Relaxed structures from a DFT study of the aqueous cleavage of the Si-O bond of SiH-O at a corner of the cage Si4O6, whose other corners bear H (a cluster model of hydrogen silsesquioxane) by HF; 3 further explicit waters

They can include metastable forms and fragments. Learned potentials proposed many of the starting structures.

The reactants' complex (1 F, 11 H, 9 O and 4 Si atoms, singlet), relaxed in B3LYP-D4 in a continuum of water:
25
pbc="F F F"
O -1.437 0.853 -2.939
Si -0.094 1.098 -2
O 0.655 -0.379 -1.935
Si -0.219 -1.69 -1.422
O -1.553 -1.72 -2.407
Si -2.492 -0.356 -2.514
O -2.904 -0.012 -0.942
Si -1.697 0.162 0.175
O -0.691 1.328 -0.461
O -0.809 -1.242 0.07
F 0.328 0.882 3.512
O 1.061 -1.578 2.329
O 1.263 2.008 1.585
O 2.798 -0.057 0.802
H 0.764 2.181 -2.457
H 0.533 -2.935 -1.398
H -3.631 -0.49 -3.408
H -2.162 0.462 1.519
H 0.704 1.391 2.706
H 0.756 -0.824 2.873
H 0.367 -1.676 1.653
H 1.91 1.326 1.248
H 0.572 2.047 0.897
H 2.281 -0.702 1.345
H 3.696 -0.078 1.167

The products' complex (1 F, 11 H, 9 O and 4 Si atoms, singlet), relaxed in B3LYP-D4 in a continuum of water:
25
pbc="F F F"
O -1.08 -1.699 -2.189
Si -1.922 -2.257 -0.874
O -2.489 -0.908 -0.137
Si -2.02 0.68 -0.22
O -0.631 0.664 -1.147
Si 0.115 -0.591 -1.905
O 1.12 -1.338 -0.826
Si 0.829 -2.588 0.188
O -0.765 -2.943 0.087
O -1.728 1.312 1.231
F 1.124 -2.088 1.69
O 2.462 1.636 1.091
O 0.416 0.652 2.576
O 1.121 2.933 -0.93
H -2.972 -3.208 -1.209
H -3.059 1.465 -0.884
H 0.827 -0.166 -3.102
H 1.688 -3.739 -0.063
H 0.541 -0.31 2.549
H 3.039 2.256 1.562
H 2.031 2.171 0.379
H -0.912 1.04 1.763
H 1.187 1.017 2.065
H 0.664 3.738 -0.64
H 0.413 2.272 -1.055

An intermediate (1 F, 11 H, 9 O and 4 Si atoms, singlet), relaxed in B3LYP-D4 in a continuum of water:
25
pbc="F F F"
O 1.666 2.461 -1.56
Si 0.969 1.01 -1.945
O 1.548 -0.056 -0.788
Si 1.332 0.347 0.821
O 1.991 1.853 0.975
Si 1.332 3.022 -0.022
O -0.272 2.907 0.164
Si -1.247 1.421 -0.076
O -0.63 1.139 -1.635
O -0.294 0.499 1.011
F -2.34 0.04 -0.282
O 0.624 -2.701 -1.246
O -1.606 -2.389 -0.043
O -1.125 -1.798 2.402
H 1.28 0.567 -3.298
H 1.924 -0.638 1.717
H 1.918 4.337 0.219
H -2.454 2.183 0.276
H -1.913 -1.46 -0.277
H 1.104 -1.855 -1.123
H 1.191 -3.385 -0.856
H -1.422 -2.312 0.963
H -0.701 -2.545 -0.519
H -1.91 -1.782 2.973
H -0.961 -0.864 2.147
